Relaxed structures: Cm AlGa3N4(010) [wurtzite (11-20)] on Cmcm InPO4(011)

1 cell of AlGa3N4(010) on 1 of InPO4(011), with [001] along [100]; the film is strained by +1.7% and −2.7% in the plane and +0.7% along its normal. The learned potential PET-MAD placed the film on the substrate, for up to three pairs of terminations. DFT then relaxed up to 6 Å on each side of the interface, with the rest of the substrate held and the rest of the film rigid, and the same atoms of each slab alone.

The interface (12 Al, 36 Ga, 14 In, 48 N, 56 O and 14 P atoms), relaxed in r2SCAN+rVV10:
180
Lattice="5.3292 0 0 0 10.4464 0 0 0 50.4" pbc="T T F"
O 5.328 4.18 6.809
O 1.257 1.244 6.969
O 4.07 1.232 6.965
O 0.009 9.505 7.03
P 0.001 0.572 7.516
In 2.669 2.312 8.025
In 0.004 7.877 8.193
P 0.001 4.443 8.253
O 5.325 5.956 8.681
O 5.327 0.655 9.048
O 1.295 3.84 8.976
O 4.036 3.837 8.978
O 2.662 6.526 9.643
O 1.402 8.657 9.588
O 3.932 8.653 9.589
O 2.663 1.143 9.751
P 2.665 7.945 10.169
In 2.667 4.654 10.546
In 0.001 9.955 10.727
P 2.664 1.433 11.226
O 2.662 2.891 11.627
O 2.664 8.177 11.655
O 1.401 0.749 11.848
O 3.929 0.75 11.846
O 1.279 5.571 12.093
O 4.051 5.573 12.092
O 5.327 3.448 12.237
O 0 8.592 12.307
P 0 4.889 12.706
In 0 1.637 13.253
In 2.665 6.86 13.253
P 0 8.831 13.8
O 0 5.129 14.198
O 0 10.268 14.27
O 1.273 8.14 14.39
O 4.056 8.14 14.39
O 1.392 2.559 14.695
O 3.937 2.559 14.695
O 2.665 0.432 14.815
O 2.665 5.571 14.887
P 2.665 1.868 15.285
In 0 3.839 15.832
In 2.665 9.063 15.832
P 2.665 5.811 16.379
O 2.665 2.108 16.777
O 2.665 7.247 16.849
O 1.392 5.119 16.969
O 3.937 5.119 16.969
O 1.273 9.985 17.274
O 4.056 9.985 17.274
O 0 7.858 17.394
O 0 2.55 17.466
P 0 9.294 17.865
In 2.665 0.819 18.411
In 0 6.042 18.411
P 0 2.79 18.958
O 0 9.559 19.348
O 0.018 4.225 19.429
O 1.264 2.076 19.56
O 4.058 2.088 19.567
O 1.458 6.9 19.858
O 3.984 6.886 19.942
O 2.695 4.731 19.969
O 2.636 9.979 20.041
P 2.704 6.163 20.486
In 0.174 8.299 20.944
In 2.629 2.961 21.04
P 2.88 10.173 21.526
O 4.263 9.709 21.949
O 2.643 6.26 21.991
O 2.592 1.132 22.074
O 1.762 9.295 22.239
O 1.142 3.717 22.522
O 0.099 7.084 22.547
O 3.904 3.585 22.683
P 5.244 3.154 23.338
O 0.034 1.638 23.431
In 2.326 5.112 23.742
In 0.962 10.29 23.917
P 5.112 7.234 24.011
O 4.004 6.286 24.342
O 4.857 8.765 24.404
O 0.014 3.916 24.66
O 1.126 6.863 24.736
N 2.043 10.059 25.802
N 2.365 4.773 25.961
Ga 4.067 3.935 26.12
Ga 3.813 9.238 26.111
N 3.988 2.058 26.178
Al 2.138 6.63 26.238
Ga 2.321 1.413 26.327
N 3.642 7.51 26.529
Ga 1.381 4.095 27.549
N 4.906 4.723 27.644
Ga 1.231 9.224 27.565
N 4.81 10.021 27.588
Al 4.849 1.462 27.671
N 1.258 2.142 27.682
Ga 4.741 6.668 27.734
N 1.209 7.287 27.734
Ga 4.005 4.041 29.23
N 2.209 4.768 29.196
Ga 3.955 9.262 29.213
N 2.139 9.936 29.153
Ga 2.19 1.447 29.27
N 4.019 2.07 29.272
Al 2.153 6.69 29.272
N 3.902 7.326 29.361
Al 4.85 1.448 30.84
N 1.284 2.104 30.833
Ga 1.332 4.07 30.803
N 4.85 4.703 30.832
Ga 1.295 9.263 30.807
N 4.829 9.988 30.807
Ga 4.84 6.656 30.865
N 1.332 7.297 30.858
Ga 2.179 1.449 32.419
N 4.019 2.067 32.419
Ga 3.97 4.038 32.419
N 2.175 4.757 32.419
Al 2.181 6.67 32.419
N 3.942 7.323 32.419
Ga 3.976 9.285 32.419
N 2.168 9.937 32.419
Al 4.846 1.447 34.01
N 1.277 2.099 34.01
Ga 1.311 4.062 34.01
N 4.832 4.713 34.01
Ga 4.843 6.672 34.01
N 1.354 7.29 34.01
Ga 1.305 9.262 34.01
N 4.84 9.98 34.01
Ga 2.179 1.449 35.601
N 4.019 2.067 35.601
Ga 3.97 4.038 35.601
N 2.175 4.757 35.601
Al 2.181 6.67 35.601
N 3.942 7.323 35.601
Ga 3.976 9.285 35.601
N 2.168 9.937 35.601
Al 4.846 1.447 37.192
N 1.277 2.099 37.192
Ga 1.311 4.062 37.192
N 4.832 4.713 37.192
Ga 4.843 6.672 37.192
N 1.354 7.29 37.192
Ga 1.305 9.262 37.192
N 4.84 9.98 37.192
Ga 2.179 1.449 38.783
N 4.019 2.067 38.783
Ga 3.97 4.038 38.783
N 2.175 4.757 38.783
Al 2.181 6.67 38.783
N 3.942 7.323 38.783
Ga 3.976 9.285 38.783
N 2.168 9.937 38.783
Al 4.854 1.443 40.349
Ga 4.848 6.662 40.348
N 1.288 2.094 40.374
Ga 1.304 4.054 40.353
N 4.82 4.706 40.385
N 1.356 7.287 40.366
Ga 1.296 9.261 40.354
N 4.83 9.978 40.378
N 4.012 2.078 41.948
Ga 2.194 1.445 42.001
Ga 3.945 4.043 42.011
N 2.167 4.77 41.972
Al 2.195 6.681 41.978
N 3.942 7.324 41.96
Ga 3.958 9.287 42.009
N 2.167 9.941 41.969
Al 5.02 1.334 43.318
Ga 5.007 6.526 43.337
Ga 1.135 3.935 43.351
Ga 1.112 9.148 43.354
N 1.293 2.124 43.549
N 1.333 7.333 43.491
N 4.799 4.719 43.598
N 4.829 10.018 43.551

The strained slab of Cm AlGa3N4(010) [wurtzite (11-20)] alone (12 Al, 36 Ga and 48 N atoms), relaxed in r2SCAN+rVV10:
96
Lattice="5.3292 0 0 0 10.4464 0 0 0 30.72" pbc="T T F"
N 2.165 4.79 6.612
N 3.959 7.342 6.62
N 2.137 9.936 6.567
N 3.988 2.105 6.676
Ga 2.333 1.3 6.816
Ga 3.781 3.923 6.802
Al 2.358 6.554 6.843
Ga 3.803 9.157 6.801
Al 4.857 1.454 8.182
N 1.276 2.102 8.203
Ga 1.295 4.062 8.155
N 4.833 4.717 8.195
Ga 4.862 6.665 8.166
N 1.35 7.3 8.221
Ga 1.284 9.266 8.152
N 4.835 9.988 8.192
Ga 2.186 1.435 9.811
N 4.021 2.062 9.804
Ga 3.962 4.034 9.805
N 2.167 4.755 9.79
Al 2.189 6.667 9.818
N 3.955 7.317 9.797
Ga 3.97 9.277 9.808
N 2.157 9.926 9.784
Al 4.85 1.446 11.384
N 1.281 2.099 11.386
Ga 1.314 4.06 11.378
N 4.834 4.708 11.384
Ga 4.844 6.66 11.383
N 1.349 7.29 11.392
Ga 1.304 9.26 11.38
N 4.841 9.982 11.383
Ga 2.18 1.445 12.972
N 4.02 2.063 12.972
Ga 3.971 4.035 12.972
N 2.177 4.753 12.972
Al 2.183 6.666 12.972
N 3.943 7.319 12.972
Ga 3.977 9.282 12.972
N 2.169 9.933 12.972
Al 4.847 1.443 14.563
N 1.278 2.096 14.563
Ga 1.313 4.059 14.563
N 4.834 4.71 14.563
Ga 4.845 6.668 14.563
N 1.355 7.287 14.563
Ga 1.306 9.258 14.563
N 4.841 9.976 14.563
Ga 2.18 1.445 16.154
N 4.02 2.063 16.154
Ga 3.971 4.035 16.154
N 2.177 4.753 16.154
Al 2.183 6.666 16.154
N 3.943 7.319 16.154
Ga 3.977 9.282 16.154
N 2.169 9.933 16.154
Al 4.847 1.443 17.745
N 1.278 2.096 17.745
Ga 1.313 4.059 17.745
N 4.834 4.71 17.745
Ga 4.845 6.668 17.745
N 1.355 7.287 17.745
Ga 1.306 9.258 17.745
N 4.841 9.976 17.745
Ga 2.18 1.445 19.336
N 4.02 2.063 19.336
Ga 3.971 4.035 19.336
N 2.177 4.753 19.336
Al 2.183 6.666 19.336
N 3.943 7.319 19.336
Ga 3.977 9.282 19.336
N 2.169 9.933 19.336
Al 4.855 1.44 20.902
N 1.29 2.091 20.928
Ga 1.305 4.051 20.906
N 4.822 4.703 20.938
Ga 4.849 6.658 20.901
N 1.357 7.284 20.919
Ga 1.297 9.257 20.907
N 4.831 9.974 20.931
N 4.013 2.075 22.501
N 2.168 4.766 22.526
Al 2.196 6.677 22.532
N 3.943 7.32 22.513
N 2.168 9.937 22.522
Ga 2.196 1.442 22.554
Ga 3.946 4.04 22.564
Ga 3.959 9.283 22.562
Al 5.021 1.33 23.871
Ga 1.136 3.932 23.905
Ga 5.008 6.523 23.89
Ga 1.114 9.145 23.907
N 1.335 7.329 24.044
N 1.294 2.12 24.102
N 4.83 10.015 24.104
N 4.8 4.716 24.151
